Relaxed structures from a DFT study of an O vacancy holding one H in amorphous In-Ga-Zn oxide (In:Ga:Zn = 1:1:2)

They can include metastable forms and reference structures, such as a clean host or a free molecule. Learned potentials proposed many of the starting structures, and made any amorphous part.

A periodic cell (Ga18HIn18O89Zn36, charge +1), relaxed in r2SCAN:
162
Lattice="12.801 0 0 0 12.801 0 0 0 12.801" pbc="T T T"
O 1.941 3.652 0.139
H 10.551 5.97 0.064
In 4.107 8.559 0.096
Zn 1.415 7.288 0.24
O 3.553 0.527 0.366
O 8.789 2.085 0.507
O 8.742 11.56 0.468
Zn 3.485 4.75 0.565
O 10.316 8.773 0.555
O 5.441 10.237 0.647
O 6.092 2.442 0.687
O 2.188 9.185 0.784
Zn 0.513 2.617 0.929
O 7.551 4.964 0.992
O 11.041 0.31 1.22
Zn 11.575 5.285 1.161
O 0.158 11.035 1.325
Zn 5.125 0.953 1.412
Ga 7.589 3.182 1.525
O 11.735 3.496 1.526
O 0.232 6.487 1.459
Zn 11.334 9.954 1.674
O 7.574 7.833 1.767
Ga 2.583 0.554 1.94
O 0.841 0.98 1.929
Zn 9.437 7.608 1.937
In 10.346 2.075 2.003
O 4.784 7.83 1.953
O 4.651 4.707 2.139
Zn 6.292 9.602 2.244
In 6.202 6.175 2.324
Zn 8.896 11.667 2.352
Ga 12.326 12.54 2.521
O 2.968 11.631 2.553
O 3.691 1.8 2.715
In 1.573 10.07 2.708
O 10.604 6.368 2.808
O 8.896 3.274 2.861
O 5.673 12.646 2.942
O 12.432 8.92 3.04
Ga 12.389 7.07 3.075
O 10.734 11.298 3.134
O 7.816 10.304 3.2
Ga 4.417 3.318 3.333
O 8.431 0.442 3.501
O 11.431 1.162 3.706
Ga 4.193 8.284 3.666
Ga 4.358 11.586 3.783
O 6.175 2.703 3.899
O 7.578 5.536 3.942
O 5.105 9.889 3.891
O 2.433 8.631 4.003
O 0.502 11.611 4.007
Ga 6.701 0.876 4.073
In 9.633 4.81 4.077
O 5.117 6.832 4.312
O 11.586 3.97 4.617
O 0.324 6.461 4.605
In 11.823 10.175 4.702
In 10.026 0.081 4.812
O 3.501 4.007 4.807
O 9.933 9.128 4.848
Ga 8.161 9.775 4.832
Ga 12.306 2.308 4.875
O 1.263 1.786 5.06
Zn 6.977 3.934 5.189
Zn 6.774 6.684 5.282
O 3.437 12.131 5.281
Zn 1.565 12.604 5.377
Zn 4.254 5.581 5.619
In 1.496 7.735 5.748
O 6.181 0.323 5.784
O 10.144 6.165 5.796
Ga 2.397 2.994 5.896
O 8.773 3.684 5.867
O 7.704 8.219 5.863
In 12.255 5.282 6.121
Ga 9.6 7.838 6.092
O 11 11.54 6.088
O 0.138 9.226 6.181
O 8.944 0.63 6.467
O 11.526 1.743 6.477
O 6.08 5.262 6.499
O 3.214 6.904 6.497
O 7.954 10.701 6.508
Zn 4.341 0.337 6.6
O 1.145 3.976 6.892
Ga 7.45 12.527 6.934
O 3.602 2.155 6.989
Zn 9.693 2.347 6.983
Zn 9.364 4.97 7.191
Zn 9.862 10.525 7.33
Zn 6.862 9.296 7.447
O 0.974 12.269 7.397
Zn 11.831 0.017 7.472
O 0.348 6.664 7.474
Zn 0.872 10.38 7.527
O 10.07 8.544 7.729
O 11.154 4.377 7.76
Zn 12.576 2.88 7.935
Zn 3.726 7.917 7.981
Zn 11.937 7.927 8.241
O 2.455 9.477 8.245
Zn 6.557 5.96 8.251
O 5.129 9.339 8.315
Zn 1.539 5.235 8.491
O 4.366 12.731 8.489
O 8.402 5.461 8.734
O 7.43 12.43 8.739
O 7.307 7.954 8.77
O 10.523 11.67 8.754
O 9.43 2.162 8.931
O 12.371 1.235 9.037
In 3.833 2.223 9.009
O 12.661 9.543 9.102
In 3.782 10.826 9.245
Zn 1.169 0.098 9.346
Zn 9.146 0.214 9.361
O 2.538 6.729 9.369
Zn 8.537 3.7 9.649
Zn 11.429 5.13 9.611
In 9.13 7.53 9.613
O 0.225 4.045 9.669
O 2.959 4.105 9.675
O 5.251 6.303 9.658
Zn 5.999 0.195 9.898
O 11.144 6.976 9.959
In 1.7 8.515 9.999
Ga 11.351 10.552 9.961
O 5.474 2.053 10.241
In 5.766 8.44 10.189
O 2.411 1.329 10.255
In 11.095 2.222 10.434
Ga 3.647 5.666 10.564
O 10.078 9.354 10.624
O 1.988 11.433 10.582
O 10.214 4.089 10.822
O 3.691 9.047 10.79
O 4.882 11.62 10.871
In 1.487 3.075 11.028
O 9.926 0.536 11.164
O 7.38 4.022 11.167
Zn 6.348 5.748 11.364
O 7.264 9.711 11.393
Zn 3.297 12.741 11.442
O 8.316 6.815 11.451
O 12.074 11.286 11.455
Ga 5.861 3.03 11.732
Zn 11.303 8.082 11.671
O 0.435 8.435 11.679
O 6.94 0.053 11.797
O 4.753 4.531 11.802
O 12.615 1.89 11.867
O 5.725 7.458 12.073
Zn 9.169 10.11 12.139
Ga 6.235 11.154 12.094
Zn 11.709 0.159 12.27
In 9.024 5.01 12.28
O 2.991 6.462 12.259
In 1.033 10.482 12.277
Ga 8.596 0.448 12.468
Zn 7.428 8.134 12.677

A periodic cell (Ga18HIn18O89Zn36, charge +1), relaxed in HSE06:
162
Lattice="12.801 0 0 0 12.801 0 0 0 12.801" pbc="T T T"
O 1.941 3.641 0.119
H 10.515 5.946 0.088
In 4.114 8.572 0.096
Zn 1.423 7.297 0.236
O 3.561 0.502 0.383
O 8.809 2.06 0.512
O 8.779 11.56 0.479
Zn 3.486 4.74 0.557
O 10.319 8.773 0.551
O 5.459 10.223 0.641
O 6.119 2.431 0.679
O 2.198 9.195 0.769
Zn 0.523 2.6 0.917
O 7.566 4.952 0.981
O 11.068 0.321 1.223
Zn 11.594 5.272 1.186
O 0.165 11.028 1.316
Zn 5.12 0.972 1.428
Ga 7.621 3.174 1.497
O 11.749 3.482 1.521
O 0.221 6.512 1.452
Zn 11.329 9.966 1.678
O 7.569 7.8 1.757
Ga 2.59 0.548 1.948
O 0.853 0.974 1.932
Zn 9.438 7.581 1.9
O 4.788 7.822 1.94
In 10.365 2.076 1.995
O 4.656 4.699 2.145
In 6.202 6.158 2.322
Zn 6.279 9.581 2.256
Zn 8.865 11.655 2.369
Ga 12.334 12.543 2.521
O 2.955 11.63 2.574
O 3.683 1.821 2.704
In 1.566 10.071 2.694
O 8.91 3.266 2.849
O 10.601 6.357 2.808
O 12.419 8.927 3.044
O 5.65 12.655 2.969
Ga 12.375 7.081 3.069
O 10.725 11.304 3.135
O 7.81 10.271 3.214
Ga 4.415 3.32 3.352
O 8.406 0.417 3.531
Ga 4.181 8.274 3.645
O 11.422 1.168 3.711
Ga 4.345 11.581 3.798
O 6.151 2.691 3.948
O 7.576 5.523 3.935
O 5.078 9.88 3.885
O 2.419 8.616 3.958
O 0.496 11.616 3.994
Ga 6.683 0.872 4.099
In 9.625 4.798 4.078
O 5.116 6.832 4.292
O 11.578 3.974 4.626
O 0.309 6.463 4.593
In 11.827 10.191 4.695
In 10.024 0.079 4.8
O 3.498 4.008 4.824
Ga 8.169 9.772 4.848
Ga 12.298 2.313 4.88
O 9.941 9.15 4.888
O 1.254 1.797 5.073
Zn 6.972 3.938 5.206
Zn 6.771 6.686 5.26
O 3.434 12.137 5.294
Zn 1.561 12.608 5.375
Zn 4.246 5.602 5.615
In 1.482 7.739 5.709
O 6.18 0.32 5.81
O 10.138 6.17 5.783
Ga 2.392 2.998 5.908
O 8.772 3.686 5.87
O 7.709 8.213 5.862
In 12.254 5.288 6.114
Ga 9.601 7.838 6.098
O 0.182 9.26 6.141
O 11.004 11.552 6.073
O 8.949 0.619 6.455
O 11.525 1.755 6.479
O 6.072 5.283 6.496
O 3.208 6.957 6.458
O 7.953 10.696 6.515
Zn 4.339 0.34 6.619
O 1.14 3.988 6.888
Ga 7.461 12.523 6.936
O 3.585 2.159 7.014
Zn 9.685 2.334 6.976
Zn 9.378 4.975 7.182
Zn 9.881 10.524 7.313
O 0.338 6.677 7.45
O 0.964 12.267 7.41
Zn 11.835 0.03 7.47
Zn 6.865 9.29 7.455
Zn 0.879 10.372 7.535
O 10.07 8.536 7.734
O 11.161 4.399 7.758
Zn 12.568 2.9 7.936
Zn 3.703 7.946 7.961
Zn 6.561 5.955 8.253
Zn 11.93 7.908 8.27
O 5.131 9.338 8.329
O 2.464 9.505 8.28
Zn 1.525 5.25 8.492
O 4.354 12.724 8.507
O 8.405 5.457 8.725
O 10.537 11.664 8.748
O 7.437 12.443 8.737
O 7.309 7.955 8.783
O 9.436 2.162 8.93
O 12.371 1.26 9.041
In 3.832 2.238 9.023
O 12.666 9.529 9.103
Zn 1.177 0.114 9.344
In 3.793 10.831 9.266
Zn 9.159 0.209 9.354
O 2.54 6.742 9.36
Zn 8.541 3.701 9.646
Zn 11.416 5.121 9.622
In 9.125 7.539 9.62
O 0.238 4.076 9.673
O 2.961 4.11 9.68
O 5.25 6.294 9.657
Zn 6.003 0.195 9.898
O 11.124 6.969 9.969
In 1.722 8.521 10.008
Ga 11.361 10.548 9.955
O 5.467 2.052 10.247
In 5.758 8.425 10.182
O 2.412 1.349 10.257
In 11.085 2.211 10.436
Ga 3.643 5.669 10.56
O 10.085 9.359 10.617
O 1.997 11.441 10.608
O 10.213 4.072 10.832
O 3.699 9.048 10.798
O 4.889 11.622 10.877
In 1.476 3.084 11.017
O 9.932 0.535 11.162
O 7.382 4.016 11.165
Zn 6.339 5.741 11.354
O 8.304 6.809 11.438
O 7.268 9.698 11.398
O 12.085 11.284 11.444
Zn 3.304 12.758 11.444
Ga 5.867 3.031 11.732
Zn 11.312 8.098 11.665
O 0.449 8.445 11.666
O 6.965 0.024 11.791
O 12.612 1.893 11.848
O 4.758 4.525 11.801
O 5.705 7.458 12.055
Zn 9.167 10.103 12.137
Ga 6.239 11.14 12.085
O 2.984 6.45 12.246
Zn 11.712 0.155 12.266
In 9.016 5.02 12.26
In 1.034 10.484 12.273
Ga 8.609 0.431 12.469
Zn 7.402 8.116 12.673

A periodic cell (Ga18In18O90Zn36), relaxed in r2SCAN:
162
Lattice="12.801 0 0 0 12.801 0 0 0 12.801" pbc="T T T"
O 1.963 3.644 0.128
O 10.54 6.315 0.076
In 4.122 8.596 0.082
Zn 1.432 7.301 0.249
O 3.575 0.535 0.358
O 8.693 11.592 0.45
O 8.811 2.083 0.488
Zn 3.5 4.765 0.556
O 10.306 8.964 0.589
O 5.473 10.258 0.639
O 6.115 2.45 0.66
O 2.204 9.202 0.774
Zn 0.535 2.596 0.909
O 7.562 4.971 0.929
O 11.06 0.303 1.225
Zn 11.746 5.291 1.177
O 0.185 11.053 1.345
Zn 5.15 0.972 1.398
Ga 7.627 3.204 1.472
O 11.751 3.481 1.464
O 0.407 6.474 1.574
Zn 9.581 7.415 1.613
O 7.659 7.788 1.702
Zn 11.347 9.991 1.741
Ga 2.615 0.556 1.938
O 0.875 0.988 1.937
O 4.841 7.87 1.94
In 10.361 2.082 1.987
O 4.683 4.726 2.12
Zn 6.344 9.566 2.213
In 6.261 6.188 2.282
Zn 8.919 11.678 2.327
O 3 11.635 2.55
Ga 12.357 12.559 2.527
O 3.715 1.823 2.696
In 1.6 10.076 2.712
O 8.919 3.301 2.827
O 10.677 6.376 2.876
O 5.695 12.665 2.928
Ga 12.428 7.081 3.115
O 12.475 8.94 3.07
O 7.827 10.33 3.182
O 10.747 11.342 3.18
Ga 4.447 3.338 3.316
O 8.46 0.463 3.483
O 11.459 1.182 3.693
Ga 4.233 8.297 3.658
Ga 4.398 11.587 3.772
O 6.192 2.709 3.893
O 7.605 5.531 3.917
O 5.152 9.897 3.885
In 9.681 4.838 4.042
O 2.477 8.651 4.016
O 0.531 11.626 4.017
Ga 6.731 0.89 4.057
O 5.141 6.833 4.29
O 11.634 3.972 4.603
O 0.383 6.471 4.639
In 11.864 10.19 4.726
In 10.06 0.081 4.794
O 3.524 4.017 4.793
Ga 8.19 9.78 4.801
Ga 12.343 2.311 4.868
O 9.968 9.178 4.886
O 1.3 1.783 5.052
Zn 7.024 3.941 5.157
Zn 6.803 6.684 5.25
O 3.47 12.132 5.269
Zn 1.597 12.602 5.392
Zn 4.287 5.588 5.606
O 6.206 0.331 5.767
O 8.819 3.68 5.827
O 10.173 6.171 5.801
In 1.549 7.746 5.774
O 7.726 8.224 5.822
Ga 2.431 2.996 5.883
In 12.285 5.281 6.116
Ga 9.621 7.845 6.073
O 11.034 11.557 6.106
O 0.173 9.225 6.193
O 8.97 0.635 6.442
O 11.565 1.728 6.463
O 6.112 5.262 6.471
O 3.264 6.904 6.513
O 7.963 10.705 6.485
Zn 4.373 0.331 6.592
O 1.174 3.959 6.89
Ga 7.479 12.53 6.911
O 3.638 2.154 6.973
Zn 9.733 2.349 6.961
Zn 9.383 4.965 7.165
Zn 9.875 10.521 7.311
Zn 6.863 9.3 7.409
O 1.006 12.261 7.404
O 0.385 6.652 7.474
Zn 11.852 12.799 7.481
Zn 0.888 10.373 7.552
O 11.172 4.341 7.724
O 10.082 8.554 7.711
Zn 12.599 2.856 7.919
Zn 3.749 7.872 8.042
Zn 6.574 5.967 8.227
Zn 11.95 7.905 8.231
O 5.144 9.348 8.312
O 2.462 9.445 8.253
Zn 1.542 5.22 8.491
O 4.367 12.715 8.478
O 8.405 5.429 8.7
O 7.314 7.943 8.71
O 7.442 12.442 8.717
O 10.524 11.621 8.776
O 9.457 2.139 8.906
O 12.379 1.21 9.03
In 3.828 2.211 8.996
O 12.674 9.524 9.104
In 3.779 10.807 9.247
Zn 9.17 0.192 9.347
Zn 1.163 0.071 9.376
O 2.521 6.715 9.385
Zn 8.547 3.671 9.618
Zn 11.428 5.104 9.576
O 5.227 6.325 9.606
In 9.143 7.541 9.573
O 0.225 4.01 9.656
O 2.964 4.097 9.669
Zn 5.996 0.188 9.868
O 11.145 6.944 9.851
In 1.68 8.499 10.017
Ga 11.332 10.47 9.983
O 5.469 2.048 10.22
In 5.803 8.451 10.17
O 2.421 1.315 10.253
In 11.114 2.214 10.426
Ga 3.649 5.668 10.562
O 1.982 11.422 10.597
O 10.081 9.273 10.651
O 10.223 4.07 10.793
O 3.685 9.044 10.774
O 4.888 11.612 10.864
In 1.501 3.064 11.02
O 7.384 4.003 11.119
O 9.934 0.538 11.155
Zn 6.351 5.758 11.312
O 8.183 6.811 11.322
O 7.276 9.723 11.364
O 12.062 11.278 11.44
Zn 3.303 12.719 11.447
O 6.938 0.076 11.748
Ga 5.875 3.033 11.702
O 0.4 8.398 11.693
O 4.771 4.54 11.779
Zn 11.241 7.85 11.777
O 12.639 1.857 11.851
O 5.701 7.477 12.048
Ga 6.265 11.168 12.078
In 9.03 5.072 12.194
Zn 9.204 10.11 12.166
Zn 11.696 0.142 12.264
O 2.996 6.454 12.253
In 0.987 10.449 12.28
Ga 8.585 0.465 12.439
Zn 7.424 8.136 12.641

A periodic cell (Ga18HIn18O89Zn36, net moment 1 μB), relaxed in r2SCAN:
162
Lattice="12.801 0 0 0 12.801 0 0 0 12.801" pbc="T T T"
O 1.952 3.643 0.101
In 4.12 8.526 0.075
O 3.54 0.524 0.332
Zn 1.431 7.309 0.256
O 8.745 2.057 0.5
O 8.736 11.563 0.452
O 6.049 2.455 0.614
Zn 3.469 4.759 0.557
O 10.266 8.836 0.635
O 5.46 10.207 0.62
O 2.207 9.209 0.786
Zn 0.495 2.651 0.898
O 7.317 5.042 0.92
Zn 11.629 5.389 1.011
O 11.026 0.354 1.202
O 0.153 11.061 1.323
Zn 5.114 0.97 1.377
Ga 7.552 3.236 1.41
O 11.728 3.582 1.452
O 0.381 6.431 1.542
Zn 11.338 9.979 1.693
O 7.538 7.87 1.796
Ga 2.567 0.567 1.906
O 0.829 1.013 1.908
In 10.336 2.152 1.944
O 4.736 7.806 1.949
Zn 9.413 7.659 1.979
O 4.601 4.713 2.146
Zn 6.327 9.615 2.228
Zn 8.908 11.717 2.333
In 6.149 6.198 2.391
O 2.959 11.65 2.529
Ga 12.31 12.574 2.503
O 3.683 1.803 2.686
O 8.859 3.377 2.747
O 10.627 6.391 2.746
In 1.573 10.082 2.706
O 5.678 12.669 2.908
O 12.449 8.93 3.036
Ga 12.421 7.069 3.069
O 10.739 11.342 3.143
O 7.819 10.369 3.205
Ga 4.4 3.316 3.328
O 8.441 0.49 3.488
O 11.413 1.21 3.658
Ga 4.183 8.308 3.659
Ga 4.364 11.604 3.742
O 5.11 9.907 3.841
O 6.15 2.71 3.911
In 9.638 4.841 4.027
O 7.574 5.569 3.953
O 2.437 8.665 4.038
O 0.497 11.631 3.997
Ga 6.705 0.893 4.051
O 5.108 6.864 4.341
O 11.589 3.98 4.572
O 0.329 6.488 4.619
In 11.834 10.181 4.702
In 10.041 0.112 4.797
Ga 12.309 2.32 4.84
O 3.497 4.01 4.805
O 9.941 9.116 4.794
Ga 8.178 9.793 4.818
O 1.264 1.784 5.025
Zn 6.984 3.944 5.175
O 3.444 12.129 5.247
Zn 6.768 6.693 5.323
Zn 1.573 12.602 5.362
Zn 4.256 5.574 5.64
O 6.19 0.31 5.758
O 8.792 3.682 5.815
O 10.135 6.169 5.772
In 1.525 7.731 5.788
Ga 2.396 2.982 5.874
O 7.712 8.238 5.851
In 12.249 5.279 6.091
Ga 9.609 7.85 6.069
O 10.995 11.545 6.078
O 0.145 9.225 6.185
O 11.534 1.715 6.432
O 8.952 0.651 6.451
O 6.088 5.252 6.505
O 7.978 10.71 6.493
Zn 4.356 0.305 6.579
O 3.204 6.851 6.557
O 1.138 3.953 6.867
Ga 7.467 12.531 6.91
O 3.593 2.118 6.954
Zn 9.712 2.366 6.974
Zn 9.343 4.97 7.162
Zn 9.867 10.53 7.332
O 0.347 6.643 7.441
O 1.001 12.242 7.373
Zn 6.902 9.297 7.462
Zn 0.94 10.35 7.53
Zn 11.849 12.783 7.454
O 11.14 4.331 7.693
O 10.076 8.57 7.693
Zn 12.582 2.836 7.888
Zn 3.795 7.702 8.138
Zn 11.952 7.945 8.18
O 2.5 9.374 8.231
Zn 6.544 5.947 8.3
O 5.196 9.359 8.332
Zn 1.512 5.202 8.473
O 4.367 12.695 8.464
O 8.382 5.431 8.717
O 7.45 12.424 8.714
O 7.36 7.935 8.783
O 10.527 11.635 8.775
O 9.434 2.164 8.917
O 12.378 1.19 9.003
In 3.821 2.191 8.97
O 12.69 9.543 9.087
In 3.812 10.765 9.211
Zn 1.173 0.052 9.341
Zn 9.165 0.214 9.343
O 5.012 6.481 9.387
Zn 11.455 5.117 9.526
O 2.361 6.647 9.489
O 0.213 3.967 9.62
In 9.164 7.493 9.639
Zn 8.545 3.706 9.684
O 2.979 4.074 9.651
O 11.179 6.96 9.801
Zn 5.998 0.157 9.858
In 1.685 8.517 10.007
Ga 11.367 10.505 9.976
O 2.421 1.293 10.237
O 5.502 2.038 10.15
In 5.812 8.413 10.181
In 11.123 2.227 10.391
Ga 3.656 5.672 10.546
O 2.005 11.385 10.552
O 10.154 9.282 10.682
O 10.259 4.102 10.753
O 3.713 9.003 10.785
O 4.893 11.585 10.849
In 1.506 3.051 10.994
O 9.931 0.553 11.149
O 7.418 4.002 11.217
O 7.304 9.691 11.389
O 12.105 11.317 11.425
Zn 3.307 12.689 11.419
Ga 5.866 3.007 11.637
O 8.492 6.817 11.553
O 4.758 4.536 11.74
Zn 11.319 7.897 11.711
O 0.435 8.447 11.7
O 6.938 0.037 11.756
O 12.626 1.887 11.842
Zn 6.435 5.626 11.941
O 5.781 7.417 12.038
Ga 6.258 11.129 12.068
Zn 9.221 10.081 12.17
Zn 11.696 0.168 12.255
O 3.036 6.476 12.29
In 1.027 10.479 12.279
Ga 8.588 0.438 12.438
In 9.217 4.994 12.363
H 11.225 6.334 12.472
Zn 7.487 8.126 12.679

A periodic cell (Ga18HIn18O89Zn36, net moment 1 μB), relaxed in HSE06:
162
Lattice="12.801 0 0 0 12.801 0 0 0 12.801" pbc="T T T"
O 1.95 3.636 0.077
In 4.127 8.53 0.072
O 3.544 0.503 0.349
Zn 1.441 7.319 0.254
O 8.759 2.032 0.506
Zn 3.468 4.748 0.549
O 8.77 11.564 0.463
O 6.074 2.446 0.604
O 10.268 8.835 0.635
O 5.477 10.186 0.613
O 2.216 9.221 0.773
Zn 0.506 2.632 0.884
O 7.298 5.042 0.92
Zn 11.659 5.38 1.034
O 11.052 0.37 1.203
O 0.157 11.054 1.317
Zn 5.106 0.993 1.392
Ga 7.583 3.242 1.374
O 11.746 3.568 1.445
O 0.382 6.462 1.547
Zn 11.33 9.989 1.702
O 7.53 7.848 1.79
Ga 2.572 0.559 1.915
O 0.84 1.005 1.911
In 10.353 2.161 1.929
Zn 9.409 7.634 1.945
O 4.733 7.792 1.934
O 4.592 4.705 2.157
Zn 6.32 9.592 2.237
In 6.14 6.182 2.388
Zn 8.877 11.707 2.352
O 2.946 11.647 2.549
Ga 12.314 12.578 2.503
O 3.672 1.82 2.678
O 8.87 3.373 2.732
O 10.625 6.384 2.748
In 1.565 10.082 2.693
O 5.654 12.68 2.932
O 12.438 8.94 3.044
Ga 12.407 7.082 3.069
O 10.731 11.35 3.144
O 7.812 10.342 3.222
Ga 4.393 3.317 3.347
O 8.414 0.465 3.52
Ga 4.17 8.299 3.636
O 11.402 1.218 3.661
O 5.085 9.898 3.83
Ga 4.352 11.598 3.754
O 7.571 5.558 3.944
O 6.124 2.7 3.959
In 9.63 4.831 4.026
O 2.424 8.652 3.998
O 0.491 11.637 3.985
Ga 6.686 0.89 4.076
O 5.105 6.865 4.319
O 11.581 3.984 4.579
O 0.314 6.492 4.613
In 11.84 10.198 4.699
In 10.04 0.113 4.785
Ga 12.3 2.325 4.842
O 3.493 4.01 4.824
O 9.951 9.138 4.829
Ga 8.188 9.792 4.835
O 1.254 1.794 5.036
Zn 6.979 3.949 5.189
Zn 6.767 6.699 5.297
O 3.443 12.134 5.258
Zn 1.57 12.607 5.359
Zn 4.247 5.596 5.635
O 6.189 0.308 5.784
O 8.79 3.684 5.817
O 10.127 6.175 5.76
In 1.512 7.733 5.755
Ga 2.389 2.986 5.887
O 7.719 8.234 5.851
In 12.246 5.284 6.085
Ga 9.612 7.852 6.074
O 0.188 9.257 6.15
O 10.999 11.559 6.063
O 8.957 0.639 6.44
O 11.533 1.726 6.433
O 6.08 5.274 6.498
O 3.203 6.902 6.526
O 7.978 10.706 6.502
Zn 4.353 0.308 6.598
O 1.133 3.965 6.861
Ga 7.478 12.527 6.912
O 3.573 2.121 6.98
Zn 9.704 2.355 6.968
Zn 9.351 4.976 7.154
Zn 9.888 10.53 7.318
O 0.339 6.654 7.418
O 0.992 12.238 7.387
Zn 6.909 9.292 7.472
Zn 0.951 10.342 7.538
Zn 11.854 12.797 7.45
O 11.145 4.348 7.687
O 10.081 8.567 7.692
Zn 12.573 2.856 7.887
Zn 3.78 7.714 8.133
Zn 11.946 7.929 8.206
Zn 6.543 5.943 8.297
O 2.514 9.401 8.268
O 5.204 9.36 8.35
Zn 1.498 5.217 8.475
O 4.356 12.686 8.481
O 8.378 5.423 8.708
O 7.455 12.437 8.712
O 7.367 7.934 8.796
O 10.543 11.627 8.771
O 9.438 2.161 8.915
O 12.379 1.214 9.004
In 3.82 2.208 8.984
O 12.697 9.528 9.091
In 3.827 10.767 9.232
Zn 1.182 0.068 9.337
Zn 9.177 0.207 9.337
O 5.008 6.482 9.381
Zn 11.441 5.105 9.532
O 2.366 6.663 9.479
O 0.228 3.996 9.618
In 9.16 7.501 9.649
Zn 8.549 3.707 9.683
O 2.981 4.082 9.657
O 11.157 6.95 9.803
Zn 6.001 0.158 9.86
In 1.705 8.524 10.018
Ga 11.377 10.496 9.973
O 2.421 1.312 10.236
O 5.492 2.038 10.156
In 5.808 8.398 10.176
In 11.112 2.213 10.392
Ga 3.655 5.677 10.542
O 2.01 11.393 10.582
O 10.16 9.281 10.677
O 10.262 4.082 10.753
O 3.723 9.001 10.794
O 4.898 11.588 10.856
In 1.493 3.06 10.981
O 9.934 0.55 11.148
O 7.421 3.992 11.219
O 7.308 9.678 11.393
O 12.109 11.309 11.42
Zn 3.311 12.704 11.422
O 8.491 6.813 11.547
Ga 5.87 3.009 11.637
O 4.762 4.532 11.735
Zn 11.327 7.897 11.712
O 0.449 8.454 11.69
O 6.96 0.006 11.752
O 12.624 1.887 11.819
Zn 6.435 5.616 11.945
O 5.768 7.408 12.018
Ga 6.261 11.113 12.06
Zn 9.222 10.073 12.17
Zn 11.698 0.164 12.25
In 9.229 5.006 12.346
O 3.034 6.47 12.278
In 1.023 10.479 12.278
Ga 8.599 0.422 12.44
H 11.221 6.309 12.458
Zn 7.463 8.11 12.676

A periodic cell (Ga18HIn18O89Zn36, charge -1), relaxed in r2SCAN:
162
Lattice="12.801 0 0 0 12.801 0 0 0 12.801" pbc="T T T"
O 1.987 3.622 0.085
In 4.109 8.513 0.063
Zn 1.39 7.317 0.244
O 3.552 0.495 0.334
O 8.752 2.034 0.504
Zn 3.47 4.777 0.549
O 8.744 11.55 0.451
O 6.051 2.449 0.608
O 5.458 10.197 0.612
O 10.242 8.827 0.653
O 2.207 9.217 0.786
Zn 0.541 2.653 0.914
O 7.201 5.05 0.946
Zn 11.611 5.378 1.001
O 11.021 0.368 1.19
O 0.133 11.048 1.313
Zn 5.118 0.979 1.378
Ga 7.578 3.267 1.353
O 11.832 3.585 1.561
O 0.379 6.433 1.558
Zn 11.323 9.958 1.699
O 7.52 7.861 1.792
Ga 2.572 0.54 1.901
O 0.835 0.978 1.881
In 10.367 2.199 1.907
Zn 9.398 7.596 1.941
O 4.715 7.808 1.948
O 4.53 4.719 2.175
Zn 6.327 9.589 2.216
Zn 8.9 11.723 2.332
In 6.111 6.182 2.391
O 2.959 11.629 2.532
Ga 12.294 12.57 2.49
O 3.667 1.791 2.686
O 8.846 3.361 2.746
In 1.559 10.072 2.699
O 10.625 6.41 2.807
O 5.664 12.671 2.912
O 12.449 8.931 3.047
Ga 12.414 7.064 3.078
O 10.734 11.349 3.136
O 7.805 10.373 3.193
Ga 4.373 3.307 3.335
O 8.417 0.47 3.511
O 11.408 1.214 3.645
Ga 4.176 8.31 3.659
Ga 4.363 11.593 3.744
O 5.115 9.9 3.845
O 6.107 2.701 3.953
In 9.627 4.838 4.017
O 7.562 5.562 3.958
O 2.434 8.678 4.048
O 0.491 11.631 3.99
Ga 6.687 0.896 4.057
O 5.097 6.864 4.34
O 11.573 3.983 4.584
O 0.341 6.486 4.623
In 11.825 10.19 4.699
In 10.036 0.134 4.797
Ga 12.297 2.326 4.828
O 3.476 4.009 4.814
O 9.933 9.134 4.795
Ga 8.169 9.801 4.804
O 1.252 1.786 5.016
Zn 6.977 3.943 5.172
O 3.435 12.124 5.245
Zn 6.762 6.692 5.317
Zn 1.563 12.606 5.351
Zn 4.248 5.571 5.636
O 6.176 0.304 5.765
O 8.783 3.681 5.814
O 10.126 6.176 5.782
In 1.524 7.736 5.789
O 7.701 8.245 5.834
Ga 2.379 2.981 5.877
In 12.242 5.288 6.089
Ga 9.597 7.859 6.059
O 10.992 11.56 6.072
O 0.132 9.228 6.187
O 11.522 1.712 6.421
O 8.945 0.655 6.458
O 6.075 5.254 6.503
O 3.211 6.862 6.55
O 7.969 10.718 6.481
Zn 4.344 0.302 6.579
O 1.129 3.956 6.863
Ga 7.46 12.533 6.909
O 3.574 2.111 6.953
Zn 9.704 2.373 6.983
Zn 9.336 4.97 7.161
Zn 9.859 10.545 7.32
O 0.357 6.654 7.428
O 0.995 12.257 7.367
Zn 6.904 9.304 7.451
Zn 0.942 10.367 7.517
Zn 11.842 12.792 7.453
O 11.137 4.322 7.675
O 10.062 8.598 7.673
Zn 12.574 2.844 7.884
Zn 3.809 7.707 8.129
Zn 11.95 7.978 8.127
O 2.506 9.387 8.205
Zn 6.542 5.946 8.294
O 5.199 9.365 8.324
Zn 1.514 5.214 8.467
O 4.365 12.7 8.464
O 8.372 5.434 8.709
O 7.444 12.417 8.714
O 7.363 7.945 8.766
O 10.521 11.639 8.771
O 9.411 2.167 8.918
O 12.37 1.203 9.002
In 3.81 2.193 8.969
O 12.692 9.56 9.066
In 3.821 10.769 9.207
Zn 9.159 0.22 9.339
Zn 1.156 0.053 9.351
O 5.014 6.49 9.372
Zn 11.451 5.123 9.51
O 2.372 6.657 9.477
O 0.229 3.994 9.598
O 2.985 4.083 9.638
In 9.16 7.485 9.632
Zn 8.547 3.728 9.723
O 11.174 6.973 9.702
Zn 6.005 0.164 9.866
In 1.699 8.533 9.982
Ga 11.375 10.515 9.972
O 2.406 1.302 10.236
O 5.466 2.025 10.171
In 5.824 8.414 10.177
In 11.101 2.241 10.39
Ga 3.664 5.679 10.542
O 2.025 11.395 10.535
O 10.266 4.119 10.716
O 10.191 9.274 10.695
O 3.725 9.009 10.767
O 4.901 11.587 10.845
In 1.493 3.068 10.983
O 9.933 0.55 11.143
O 7.406 3.979 11.232
O 7.313 9.688 11.383
O 12.147 11.367 11.381
Zn 3.321 12.707 11.403
O 8.468 6.81 11.522
Ga 5.848 3.022 11.64
Zn 11.377 7.87 11.64
O 6.951 0.023 11.749
O 4.756 4.562 11.734
O 0.475 8.5 11.669
O 12.612 1.92 11.842
Zn 6.498 5.627 11.929
O 5.771 7.41 12.025
Ga 6.263 11.12 12.065
Zn 11.702 0.188 12.249
Zn 9.226 10.047 12.185
H 11.592 6.393 12.332
O 3.013 6.49 12.283
In 1.042 10.503 12.272
Ga 8.598 0.424 12.44
In 9.342 5.052 12.457
Zn 7.483 8.107 12.674
